Relaxed structures from a DFT study of the Σ17 (223)[1-10] symmetric tilt grain boundary in fluorite NiSi2

They can include metastable forms and reference structures, such as a clean host or a free molecule. Learned potentials proposed many of the starting structures, and made any amorphous part.

One form of the boundary (38 Ni and 76 Si atoms), relaxed in r2SCAN:
114
Lattice="3.8085 0 0 0 15.703 0 0 0 25.7877" pbc="T T T"
Si 1.931 0.894 0.189
Si 0.045 8.743 0.198
Ni 0.02 11.075 0.314
Si 0.023 13.357 0.857
Si 1.947 5.517 1.026
Ni 1.953 7.834 1.171
Si 1.929 10.154 1.339
Si 0.033 2.32 1.541
Ni 0.041 4.608 2.048
Si 0.05 6.941 2.18
Si 1.928 14.767 2.196
Ni 1.937 1.391 2.444
Si 0.016 11.54 2.656
Si 1.945 3.685 3.017
Ni 0.02 13.846 3.148
Si 0.032 0.455 3.402
Si 1.978 8.318 3.468
Ni 1.91 10.642 3.543
Si 1.92 12.888 4.103
Si 0.045 5.115 4.376
Ni 0.064 7.422 4.381
Si 0.104 9.74 4.673
Si 1.948 1.846 4.805
Ni 1.948 4.115 5.343
Si 1.962 6.579 5.459
Si 0.059 14.205 5.485
Ni 0.045 0.857 5.587
Si 2.305 10.963 5.892
Si 0.034 3.115 6.349
Ni 1.97 13.207 6.371
Si 1.951 15.596 6.493
Si 1.793 9.325 7.481
Si 1.877 4.749 7.591
Ni 1.834 7.031 7.642
Si 0.012 12.504 7.744
Si 3.726 7.932 8.518
Ni 3.724 10.252 8.483
Si 1.895 0.055 8.776
Si 3.798 3.19 8.858
Ni 1.9 13.411 8.923
Si 1.829 11.152 9.343
Ni 3.799 0.994 9.696
Si 1.852 6.551 9.823
Si 3.799 14.357 9.795
Ni 1.893 4.199 9.878
Si 1.893 1.938 10.479
Si 3.754 9.753 10.643
Si 3.788 5.09 10.915
Ni 3.755 7.435 10.856
Si 1.878 12.95 11.154
Ni 1.853 10.653 11.672
Si 1.852 8.337 11.809
Si 3.786 0.489 11.866
Ni 3.783 13.868 12.131
Si 1.884 3.716 12.248
Si 3.761 11.578 12.602
Ni 1.882 1.429 12.83
Si 3.764 6.96 13.091
Si 1.878 14.809 13.083
Ni 3.788 4.628 13.208
Si 3.786 2.346 13.751
Si 1.861 10.186 13.92
Ni 1.856 7.869 14.065
Si 1.879 5.549 14.233
Si 3.776 13.383 14.434
Ni 3.768 11.095 14.942
Si 1.881 0.936 15.09
Si 3.759 8.762 15.074
Ni 1.872 14.312 15.338
Si 3.792 4.163 15.55
Si 1.864 12.018 15.911
Ni 3.788 1.857 16.042
Si 3.777 15.248 16.296
Ni 1.898 5.061 16.436
Si 1.831 7.385 16.362
Si 1.888 2.815 16.997
Ni 3.745 8.281 17.275
Si 3.763 10.588 17.27
Si 3.705 5.963 17.567
Si 1.861 13.857 17.699
Ni 1.861 11.588 18.237
Si 3.75 1.498 18.379
Si 1.846 9.124 18.353
Ni 3.764 14.846 18.481
Si 1.504 4.74 18.785
Si 3.774 12.588 19.243
Ni 1.838 2.496 19.265
Si 1.857 0.107 19.387
Si 2.016 6.378 20.375
Ni 1.975 8.672 20.536
Si 1.931 10.954 20.485
Si 3.797 3.199 20.638
Ni 0.084 5.451 21.377
Si 0.083 7.771 21.412
Si 1.914 15.648 21.67
Ni 1.909 2.292 21.817
Si 0.01 12.513 21.751
Si 1.98 4.551 22.237
Ni 0.009 14.709 22.59
Si 0.009 1.346 22.689
Si 1.956 9.152 22.716
Ni 1.915 11.504 22.771
Si 1.916 13.765 23.373
Si 0.055 5.95 23.537
Ni 0.053 8.268 23.75
Si 0.021 10.613 23.809
Si 1.93 2.753 24.048
Ni 1.955 5.05 24.566
Si 1.956 7.366 24.703
Si 0.022 15.214 24.759
Ni 0.026 1.835 25.024
Si 1.925 11.987 25.142
Si 0.048 4.126 25.496
Ni 1.927 14.274 25.724

One form of the boundary (40 Ni and 80 Si atoms), relaxed in r2SCAN:
120
Lattice="3.8085 0 0 0 15.703 0 0 0 27.0254" pbc="T T T"
Ni 2.926 9.451 0.034
Si 2.909 11.755 0.345
Si 1.011 3.895 0.487
Ni 1.032 6.203 0.742
Si 1.023 8.52 0.986
Si 2.908 0.681 1.096
Ni 2.913 2.981 1.507
Si 2.935 5.298 1.736
Si 1.001 13.161 1.661
Ni 1.004 15.465 2.016
Si 2.923 9.917 2.304
Si 1.009 2.063 2.509
Ni 2.902 12.243 2.623
Si 1.061 6.691 3.037
Si 2.908 14.542 2.959
Ni 1.012 9.008 3.187
Si 0.996 11.274 3.618
Si 2.92 3.484 3.871
Ni 2.952 5.785 3.937
Si 1.007 0.228 4.343
Si 3.011 8.09 4.259
Ni 1.011 2.496 4.84
Si 1.038 4.93 4.989
Si 2.93 12.614 4.983
Ni 2.911 14.955 5.143
Si 1.496 9.349 5.533
Si 2.901 1.507 5.873
Ni 1.029 11.617 5.877
Si 1.009 13.994 6.027
Si 0.777 7.667 6.961
Si 0.904 3.101 7.137
Ni 0.84 5.389 7.161
Si 2.861 10.921 7.259
Ni 2.715 8.645 7.903
Si 2.724 6.304 8.02
Si 0.923 14.172 8.302
Si 2.823 1.602 8.395
Ni 0.932 11.819 8.456
Si 0.824 9.549 8.792
Ni 2.827 15.111 9.208
Si 0.867 4.927 9.345
Si 2.829 12.78 9.338
Ni 0.915 2.591 9.471
Si 0.92 0.33 10.025
Si 2.762 8.138 10.074
Ni 2.772 5.832 10.351
Si 2.808 3.49 10.504
Si 0.898 11.354 10.685
Ni 0.862 9.038 11.071
Si 0.869 6.731 11.294
Si 2.81 14.601 11.377
Ni 2.803 12.289 11.699
Si 0.903 2.107 11.84
Si 2.774 9.982 11.997
Ni 0.905 15.513 12.345
Si 2.787 5.335 12.583
Si 0.899 13.212 12.684
Ni 2.807 3.023 12.837
Si 2.808 0.72 13.269
Si 0.873 8.574 13.305
Ni 0.882 6.252 13.547
Si 0.9 3.948 13.858
Si 2.797 11.808 13.999
Ni 2.777 9.5 14.255
Si 2.785 7.183 14.499
Si 0.9 15.022 14.609
Ni 0.895 12.722 15.02
Si 2.808 2.542 15.174
Si 0.874 10.405 15.249
Ni 2.805 0.238 15.528
Si 0.886 5.786 15.817
Si 2.8 13.64 16.022
Ni 0.906 3.46 16.136
Si 0.901 1.162 16.472
Si 2.747 9.012 16.55
Ni 2.796 6.695 16.7
Si 2.813 4.429 17.131
Ni 0.857 9.918 17.45
Si 0.888 12.219 17.383
Si 0.798 7.613 17.772
Si 2.802 15.475 17.856
Ni 2.797 13.207 18.353
Si 0.879 3.089 18.496
Si 2.77 10.773 18.501
Ni 0.897 0.748 18.655
Si 2.312 6.354 19.046
Ni 2.779 4.086 19.39
Si 0.908 14.196 19.386
Si 2.8 1.709 19.54
Si 3.032 8.036 20.474
Si 2.904 12.602 20.65
Ni 2.968 10.314 20.674
Si 0.947 4.782 20.771
Ni 1.094 7.058 21.415
Si 1.085 9.399 21.533
Si 2.886 1.531 21.814
Si 0.986 14.101 21.908
Ni 2.876 3.884 21.968
Si 2.984 6.154 22.305
Ni 0.982 0.592 22.721
Si 0.98 2.923 22.851
Si 2.941 10.776 22.857
Ni 2.894 13.112 22.983
Si 2.889 15.373 23.538
Si 1.046 7.565 23.587
Ni 1.036 9.871 23.864
Si 1.001 12.213 24.016
Si 2.911 4.349 24.198
Ni 2.946 6.665 24.584
Si 2.94 8.972 24.806
Si 0.999 1.102 24.89
Ni 1.005 3.414 25.212
Si 2.905 13.596 25.353
Si 1.035 5.721 25.509
Ni 2.904 0.19 25.858
Si 1.021 10.368 26.096
Si 2.91 2.491 26.196
Ni 1.001 12.68 26.35
Si 2.935 7.129 26.818
Si 1.001 14.983 26.781

One form of the boundary (40 Ni and 80 Si atoms), relaxed in r2SCAN:
120
Lattice="3.8085 0 0 0 15.703 0 0 0 26.9336" pbc="T T T"
Ni 0.994 11.301 0.196
Si 2.899 5.809 0.334
Si 1.029 13.618 0.482
Ni 2.892 8.111 0.703
Si 1.018 2.575 1.089
Si 2.899 10.391 1.167
Ni 0.995 4.88 1.321
Si 0.99 7.188 1.681
Si 2.928 15.053 1.801
Ni 2.923 1.685 2.067
Si 2.902 3.999 2.393
Si 1.002 11.792 2.482
Ni 1.024 14.109 2.73
Si 1.02 0.731 3
Si 2.897 8.582 3.006
Ni 2.904 10.891 3.493
Si 0.992 5.378 3.659
Si 2.927 13.206 3.71
Ni 0.992 7.675 3.91
Si 2.918 2.173 4.345
Si 0.999 9.932 4.456
Ni 2.895 4.515 4.678
Si 1.054 14.602 5.023
Si 2.896 6.831 5.099
Ni 1.009 1.218 5.194
Si 0.989 3.516 5.658
Si 2.912 11.37 5.812
Ni 2.944 13.672 5.916
Si 3.012 0.278 6.269
Si 0.988 7.979 6.294
Ni 0.999 10.293 6.779
Si 1.03 12.791 6.948
Si 2.913 4.935 7.062
Si 1.454 1.521 7.523
Ni 0.99 6.256 7.78
Ni 1.013 3.744 7.905
Si 2.887 9.591 7.917
Si 2.886 7.263 8.542
Si 0.78 15.488 8.924
Si 0.921 10.932 9.114
Ni 0.856 13.205 9.132
Si 2.874 3.038 9.212
Ni 2.71 0.758 9.867
Si 0.943 6.2 10.009
Si 2.737 14.127 9.988
Ni 0.945 3.947 10.449
Si 2.824 9.489 10.471
Si 0.821 1.663 10.752
Ni 2.838 7.21 10.937
Si 2.843 4.859 11.32
Si 0.874 12.743 11.319
Ni 0.917 10.395 11.475
Si 0.93 8.083 11.882
Si 2.766 0.238 12.034
Ni 2.779 13.643 12.32
Si 2.812 11.316 12.493
Si 0.909 3.456 12.659
Ni 0.867 1.135 13.033
Si 2.823 6.692 13.191
Si 0.875 14.532 13.278
Ni 2.815 4.402 13.663
Si 0.91 9.894 13.801
Si 2.779 2.085 13.949
Ni 0.917 7.592 14.17
Si 0.91 5.312 14.634
Si 2.791 13.128 14.556
Ni 2.813 10.823 14.787
Si 2.819 8.515 15.148
Si 0.881 0.65 15.268
Ni 0.885 14.018 15.534
Si 2.806 3.911 15.948
Si 0.907 11.704 15.86
Ni 2.785 1.594 16.197
Si 0.912 7.121 16.473
Si 2.789 14.972 16.467
Ni 0.905 4.812 16.96
Si 2.816 10.325 17.125
Si 0.882 2.497 17.177
Ni 2.816 8.028 17.377
Si 0.89 13.53 17.812
Si 2.809 5.771 17.922
Ni 0.914 11.188 18.144
Si 2.755 1.101 18.49
Si 0.912 8.872 18.566
Ni 2.8 14.485 18.661
Si 2.819 12.187 19.124
Si 0.897 4.333 19.279
Ni 0.864 2.031 19.383
Si 0.796 15.425 19.736
Si 2.821 7.724 19.761
Ni 2.809 5.41 20.246
Si 2.778 2.912 20.415
Si 0.896 10.768 20.528
Si 2.355 14.182 20.989
Ni 2.818 9.447 21.247
Si 0.921 6.112 21.384
Ni 2.795 11.959 21.372
Si 0.923 8.44 22.009
Si 3.029 0.215 22.391
Ni 2.953 2.498 22.599
Si 2.888 4.771 22.581
Si 0.935 12.665 22.679
Ni 1.099 14.945 23.334
Si 1.072 1.576 23.455
Si 2.866 9.503 23.476
Si 0.984 6.214 23.938
Ni 2.863 11.756 23.915
Si 2.988 14.04 24.219
Ni 0.971 8.493 24.404
Si 2.935 2.96 24.786
Si 0.965 10.845 24.787
Ni 2.891 5.308 24.942
Si 2.879 7.62 25.348
Si 1.042 15.465 25.501
Ni 1.029 2.06 25.786
Si 0.996 4.387 25.96
Si 2.9 12.247 26.126
Ni 2.942 14.568 26.5
Si 2.933 1.171 26.744
Si 0.986 9.011 26.657

One form of the boundary (78 Ni and 156 Si atoms), relaxed in r2SCAN:
234
Lattice="7.6171 0 0 0 15.703 0 0 0 26.0453" pbc="T T T"
Si 1.913 13.585 0.172
Si 5.717 13.603 0.17
Si 3.824 5.748 0.306
Si 7.615 5.749 0.305
Ni 3.811 8.071 0.545
Ni 7.606 8.067 0.535
Si 3.812 10.404 0.681
Si 7.607 10.401 0.667
Si 5.729 2.552 0.831
Si 1.916 2.556 0.853
Ni 1.911 4.843 1.32
Ni 5.723 4.836 1.357
Si 1.9 7.155 1.483
Si 5.71 7.156 1.538
Si 0.012 15 1.493
Si 3.817 14.999 1.489
Ni 0.004 1.616 1.76
Ni 3.832 1.619 1.759
Si 1.903 11.797 1.988
Si 5.701 11.811 1.968
Si 0.022 3.913 2.288
Si 3.803 3.917 2.29
Ni 1.92 14.077 2.499
Ni 5.72 14.09 2.487
Si 1.918 0.704 2.741
Si 5.725 0.695 2.744
Si 3.815 8.553 2.793
Si 7.591 8.554 2.783
Ni 3.82 10.882 2.939
Ni 7.586 10.885 2.906
Si 3.837 13.176 3.484
Si 7.616 13.18 3.463
Si 1.905 5.313 3.603
Si 5.716 5.309 3.631
Ni 1.892 7.653 3.69
Ni 5.703 7.633 3.816
Si 1.884 9.992 3.895
Si 5.707 9.953 3.98
Si 0.038 2.13 4.068
Si 3.8 2.136 4.069
Ni 0.041 4.39 4.634
Ni 3.776 4.402 4.638
Si 0.001 6.728 4.804
Si 3.781 6.74 4.803
Si 1.934 14.558 4.8
Si 5.741 14.565 4.792
Ni 1.922 1.214 4.94
Ni 5.726 1.207 4.955
Si 7.563 11.385 5.215
Si 3.816 11.38 5.265
Si 5.715 3.514 5.479
Ni 0.004 13.656 5.74
Ni 3.883 13.644 5.765
Si 0.066 0.299 5.896
Si 3.78 0.298 5.9
Si 1.907 3.425 5.911
Si 1.873 8.183 5.879
Ni 1.857 10.485 6.089
Si 5.678 8.053 6.181
Ni 5.695 10.432 6.154
Si 1.964 12.787 6.787
Si 0.099 4.926 6.984
Si 3.711 4.928 6.986
Ni 0.101 7.227 7.029
Ni 3.684 7.235 7.024
Si 5.772 12.617 6.994
Si 3.726 9.54 7.105
Si 7.535 9.489 7.121
Si 5.746 1.519 7.175
Si 5.721 3.744 7.956
Si 0.057 15.514 8.182
Si 3.804 15.545 8.187
Si 1.901 7.843 8.309
Si 1.223 11.061 8.314
Ni 0.102 13.205 8.298
Ni 3.85 13.25 8.32
Si 1.909 2.968 8.374
Ni 6.598 10.936 8.604
Si 4.286 11.009 8.812
Ni 1.921 0.762 9.129
Ni 5.742 0.595 9.165
Si 3.849 6.456 9.209
Si 7.581 6.456 9.218
Ni 0.001 4.082 9.288
Ni 3.822 4.072 9.277
Si 5.775 14.039 9.292
Si 1.946 14.141 9.287
Si 3.858 1.745 9.888
Si 7.608 1.751 9.889
Si 1.936 9.611 10.027
Si 5.751 9.506 10.1
Si 1.915 4.881 10.325
Ni 5.711 7.236 10.35
Si 5.715 4.939 10.384
Ni 1.919 7.175 10.413
Si 7.566 12.658 10.525
Si 3.781 12.737 10.588
Ni 3.798 10.432 11.095
Ni 7.614 10.421 11.109
Si 5.708 0.227 11.342
Si 1.894 0.258 11.295
Si 0.009 8.122 11.278
Si 3.827 8.124 11.287
Si 3.83 3.511 11.649
Ni 1.874 13.636 11.571
Ni 5.691 13.605 11.607
Si 7.602 3.51 11.657
Si 5.712 11.321 12.037
Si 1.889 11.354 12.023
Ni 3.801 1.211 12.252
Ni 7.611 1.209 12.261
Si 3.785 14.581 12.521
Si 7.604 14.569 12.513
Ni 1.91 4.382 12.643
Si 1.911 6.721 12.592
Si 5.716 6.738 12.554
Ni 5.712 4.404 12.693
Si 1.9 2.1 13.192
Si 5.704 2.118 13.194
Si 0.002 9.954 13.327
Si 3.793 9.955 13.329
Ni 0.011 7.636 13.558
Ni 3.806 7.632 13.567
Si 0.011 5.302 13.69
Si 3.805 5.3 13.703
Si 5.701 13.147 13.876
Si 1.888 13.151 13.854
Ni 5.706 10.86 14.343
Ni 1.894 10.867 14.38
Si 3.8 0.704 14.512
Si 7.606 0.703 14.516
Si 5.717 8.549 14.505
Si 1.907 8.547 14.561
Ni 3.786 14.084 14.782
Ni 7.613 14.087 14.783
Si 1.917 3.892 14.99
Si 5.714 3.906 15.01
Si 3.814 11.786 15.313
Si 7.595 11.79 15.311
Ni 1.897 1.613 15.51
Ni 5.697 1.626 15.521
Si 0.026 7.149 15.806
Si 3.802 7.15 15.815
Si 1.892 15.008 15.766
Si 5.699 14.999 15.764
Ni 0.032 4.818 15.929
Ni 3.797 4.821 15.962
Si 0.001 2.523 16.486
Si 3.78 2.527 16.506
Si 5.712 10.39 16.625
Ni 5.725 8.05 16.713
Si 1.901 10.394 16.654
Ni 1.914 8.07 16.839
Si 5.733 5.711 16.918
Si 1.911 5.75 17.003
Si 3.817 13.567 17.092
Si 7.579 13.573 17.091
Ni 3.841 11.301 17.661
Ni 7.577 11.313 17.656
Si 1.877 1.138 17.815
Si 5.683 1.145 17.822
Si 3.836 8.963 17.825
Si 7.616 8.975 17.827
Ni 1.891 14.496 17.977
Ni 5.695 14.489 17.963
Si 0.054 4.319 18.238
Si 3.801 4.323 18.288
Si 1.902 12.189 18.502
Ni 7.613 2.047 18.763
Ni 3.734 2.059 18.787
Si 5.744 7.52 18.902
Si 5.71 12.278 18.933
Si 3.837 15.405 18.922
Si 7.551 15.404 18.919
Ni 5.76 5.218 19.111
Ni 1.922 5.271 19.177
Si 1.939 7.65 19.204
Si 5.653 2.916 19.809
Si 1.845 3.086 20.016
Ni 3.933 8.468 20.047
Si 3.906 10.775 20.009
Si 7.518 10.777 20.006
Si 0.082 6.214 20.144
Si 3.891 6.163 20.127
Ni 7.516 8.477 20.052
Si 1.871 14.184 20.198
Si 1.896 11.959 20.979
Si 3.813 0.158 21.21
Si 7.56 0.189 21.205
Ni 3.767 2.453 21.343
Ni 7.515 2.498 21.32
Si 6.394 4.642 21.337
Si 5.717 7.86 21.332
Si 5.708 12.735 21.396
Ni 1.019 4.767 21.627
Si 3.331 4.694 21.835
Si 0.036 9.247 22.24
Si 3.768 9.247 22.232
Ni 5.696 14.941 22.151
Ni 1.875 15.108 22.188
Si 5.671 1.562 22.31
Si 1.842 1.664 22.315
Ni 3.795 11.631 22.3
Ni 7.616 11.621 22.311
Si 0.009 13.952 22.911
Si 3.759 13.958 22.91
Si 5.681 6.092 23.049
Si 1.866 6.197 23.123
Si 5.702 10.822 23.348
Ni 1.906 8.467 23.372
Ni 5.698 8.528 23.435
Si 1.902 10.764 23.406
Si 0.051 3.045 23.547
Si 3.836 2.966 23.611
Ni 0.003 5.282 24.132
Ni 3.819 5.271 24.118
Si 3.79 7.579 24.31
Si 7.608 7.581 24.3
Si 5.723 15.445 24.318
Si 1.909 15.476 24.365
Ni 1.926 2.098 24.63
Ni 5.743 2.067 24.594
Si 0.015 12.193 24.68
Si 3.787 12.192 24.671
Si 5.728 4.349 25.046
Si 1.905 4.382 25.06
Ni 0.007 14.494 25.284
Ni 3.816 14.492 25.274
Si 0.013 1.134 25.536
Si 3.832 1.122 25.544
Si 1.901 8.965 25.576
Si 5.706 8.982 25.614
Ni 1.905 11.299 25.715
Ni 5.707 11.321 25.666

One form of the boundary (40 Ni and 80 Si atoms), relaxed in r2SCAN:
120
Lattice="3.8085 0 0 0 15.703 0 0 0 26.7846" pbc="T T T"
Si 2.856 8.597 0.325
Si 0.952 0.657 0.514
Ni 2.856 10.874 0.767
Si 0.952 5.316 1.039
Si 2.856 13.196 1.004
Ni 0.952 7.661 1.249
Si 0.952 9.962 1.737
Si 2.856 2.034 1.885
Ni 2.856 4.461 2.077
Si 2.856 6.864 2.219
Si 0.952 14.557 2.351
Ni 0.952 1.114 2.768
Si 0.952 3.39 3.007
Si 2.856 11.361 3.08
Ni 2.856 13.616 3.201
Si 0.952 8.065 3.562
Si 2.856 0.122 3.995
Ni 0.952 10.335 4.027
Si 2.856 5.736 4.267
Si 0.952 12.769 4.254
Ni 2.856 3.507 4.431
Ni 0.952 6.54 5.212
Si 2.856 9.778 5.251
Si 0.952 4.285 5.433
Si 0.952 15.469 5.838
Si 2.856 7.541 6.036
Si 0.952 10.989 6.405
Ni 0.952 13.247 6.435
Si 2.856 2.998 6.642
Ni 2.856 0.73 6.854
Si 2.856 14.116 7.296
Si 0.952 6.233 7.417
Ni 0.952 3.912 7.714
Si 0.952 1.574 7.834
Si 2.856 9.518 7.849
Ni 2.856 7.206 8.321
Si 2.856 4.863 8.621
Si 0.952 12.775 8.627
Ni 0.952 10.422 8.8
Si 2.856 0.227 9.138
Si 0.952 8.13 9.234
Ni 2.856 13.676 9.665
Si 2.856 11.356 9.824
Si 0.952 3.439 9.941
Ni 0.952 1.124 10.156
Si 2.856 6.715 10.549
Si 0.952 14.553 10.63
Ni 2.856 4.408 10.907
Si 2.856 2.066 11.132
Si 0.952 9.955 11.129
Ni 0.952 7.631 11.488
Si 0.952 5.317 11.859
Si 2.856 13.202 11.928
Ni 2.856 10.882 12.129
Si 2.856 8.569 12.422
Si 0.952 0.672 12.476
Ni 0.952 14.092 12.957
Si 2.856 3.915 13.178
Si 0.952 11.781 13.201
Ni 2.856 1.617 13.386
Si 0.952 7.106 13.717
Si 2.856 15.046 13.907
Ni 0.952 4.829 14.159
Si 0.952 2.507 14.396
Si 2.856 10.387 14.431
Ni 2.856 8.042 14.641
Si 2.856 5.741 15.13
Si 0.952 13.669 15.277
Ni 0.952 11.242 15.469
Si 0.952 8.839 15.612
Si 2.856 1.146 15.743
Ni 2.856 14.589 16.161
Si 2.856 12.313 16.399
Si 0.952 4.342 16.472
Ni 0.952 2.087 16.593
Si 2.856 7.638 16.954
Ni 2.856 5.368 17.42
Si 0.952 15.581 17.387
Si 2.856 2.934 17.646
Si 0.952 9.967 17.66
Ni 0.952 12.196 17.824
Si 0.952 5.925 18.644
Ni 2.856 9.163 18.604
Si 2.856 11.418 18.825
Si 2.856 0.234 19.23
Si 0.952 8.162 19.428
Ni 2.856 2.456 19.828
Si 2.856 4.714 19.797
Si 0.952 12.705 20.035
Ni 0.952 14.973 20.247
Si 0.952 1.587 20.688
Si 2.856 9.47 20.81
Ni 2.856 11.791 21.106
Si 0.952 6.185 21.241
Si 2.856 14.129 21.227
Ni 0.952 8.497 21.713
Si 2.856 2.928 22.019
Si 0.952 10.84 22.013
Ni 2.856 5.281 22.193
Si 0.952 15.476 22.531
Si 2.856 7.574 22.627
Ni 0.952 2.027 23.058
Si 0.952 4.347 23.216
Si 2.856 12.264 23.333
Ni 2.856 14.579 23.549
Si 0.952 8.988 23.942
Si 2.856 1.15 24.023
Ni 0.952 11.295 24.299
Si 2.856 5.748 24.522
Si 0.952 13.637 24.524
Ni 2.856 8.072 24.88
Si 0.952 2.501 25.32
Si 2.856 10.386 25.251
Ni 0.952 4.821 25.522
Si 0.952 7.134 25.814
Si 2.856 15.031 25.868
Ni 2.856 1.611 26.349
Si 2.856 3.922 26.593
Si 0.952 11.788 26.57
Ni 0.952 14.086 26.778

The cleaved cell (38 Ni and 76 Si atoms), relaxed in r2SCAN:
114
Lattice="3.8085 0 0 0 15.703 0 0 0 38.7877" pbc="T T F"
Si 1.861 9.22 6.898
Ni 1.862 6.931 7.225
Si 1.862 4.626 7.424
Si 3.766 12.498 7.539
Ni 3.766 10.225 7.847
Si 3.766 7.87 7.977
Si 1.863 0.073 8.138
Ni 1.861 13.468 8.418
Si 3.765 3.348 8.481
Si 1.861 11.154 8.712
Ni 3.767 1.02 9.042
Si 3.765 14.412 9.309
Si 1.856 6.47 9.365
Ni 1.86 4.207 9.767
Si 1.863 1.915 9.982
Si 3.76 9.736 10.042
Ni 3.759 7.434 10.352
Si 3.764 5.106 10.641
Si 1.863 12.977 10.643
Ni 1.856 10.668 11.063
Si 3.768 0.516 11.286
Si 1.856 8.345 11.299
Ni 3.768 13.893 11.623
Si 1.862 3.705 11.958
Si 3.762 11.587 12.035
Ni 1.865 1.399 12.323
Si 3.757 6.949 12.6
Si 1.863 14.801 12.604
Ni 3.765 4.639 12.914
Si 3.77 2.339 13.279
Si 1.859 10.189 13.343
Ni 1.851 7.878 13.572
Si 1.859 5.57 13.861
Si 3.767 13.399 13.915
Ni 3.766 11.102 14.38
Si 1.869 0.916 14.593
Si 3.755 8.779 14.575
Ni 1.862 14.3 14.859
Si 3.769 4.164 15.181
Si 1.861 12.01 15.384
Ni 3.777 1.842 15.549
Si 3.768 15.234 15.809
Si 1.82 7.387 15.877
Ni 1.873 5.072 16.063
Si 1.876 2.811 16.522
Si 3.761 10.597 16.727
Ni 3.737 8.295 16.782
Si 3.684 5.99 17.132
Si 1.861 13.844 17.196
Ni 1.859 11.578 17.715
Si 3.747 1.47 17.886
Si 1.841 9.138 17.851
Ni 3.765 14.825 17.992
Si 1.408 4.738 18.401
Si 3.777 12.573 18.737
Ni 1.837 2.472 18.776
Si 1.858 0.086 18.895
Si 2.064 6.4 19.878
Ni 2.011 8.683 20.035
Si 1.956 10.964 19.983
Si 3.805 3.177 20.149
Ni 0.128 5.445 20.838
Si 0.123 7.78 20.912
Si 0.028 12.496 21.249
Si 1.927 15.639 21.177
Ni 1.921 2.276 21.331
Si 2.019 4.542 21.716
Ni 0.023 14.687 22.077
Si 0.023 1.324 22.214
Si 1.979 9.144 22.226
Ni 1.933 11.488 22.277
Si 1.931 13.747 22.87
Si 0.081 5.943 23.006
Ni 0.075 8.254 23.259
Si 0.041 10.601 23.328
Si 1.949 2.745 23.556
Ni 1.98 5.047 24.006
Si 1.978 7.354 24.225
Si 0.041 15.207 24.246
Ni 0.044 1.82 24.543
Si 1.945 11.981 24.651
Si 0.07 4.125 24.947
Ni 1.946 14.273 25.192
Si 1.949 0.883 25.51
Si 0.059 8.742 25.499
Ni 0.041 11.073 25.62
Si 0.043 13.36 26.133
Si 1.965 5.531 26.247
Ni 1.963 7.828 26.49
Si 1.95 10.151 26.669
Si 0.051 2.31 26.838
Ni 0.06 4.621 27.228
Si 0.058 6.953 27.522
Si 1.951 14.757 27.461
Ni 1.955 1.377 27.782
Si 0.046 11.544 27.972
Si 1.962 3.694 28.193
Ni 0.047 13.855 28.396
Si 0.05 0.442 28.771
Si 1.959 8.345 28.8
Ni 1.95 10.65 28.857
Si 1.952 12.892 29.362
Si 0.055 5.144 29.532
Ni 0.054 7.455 29.761
Si 1.956 1.869 30.12
Si 0.047 9.792 30.206
Ni 1.959 4.19 30.416
Si 1.958 6.513 30.67
Si 0.05 14.277 30.771
Ni 0.052 0.929 30.97
Si 1.953 11.046 31.224
Si 0.053 3.206 31.291
Ni 1.954 13.334 31.511
Si 1.955 15.606 31.89
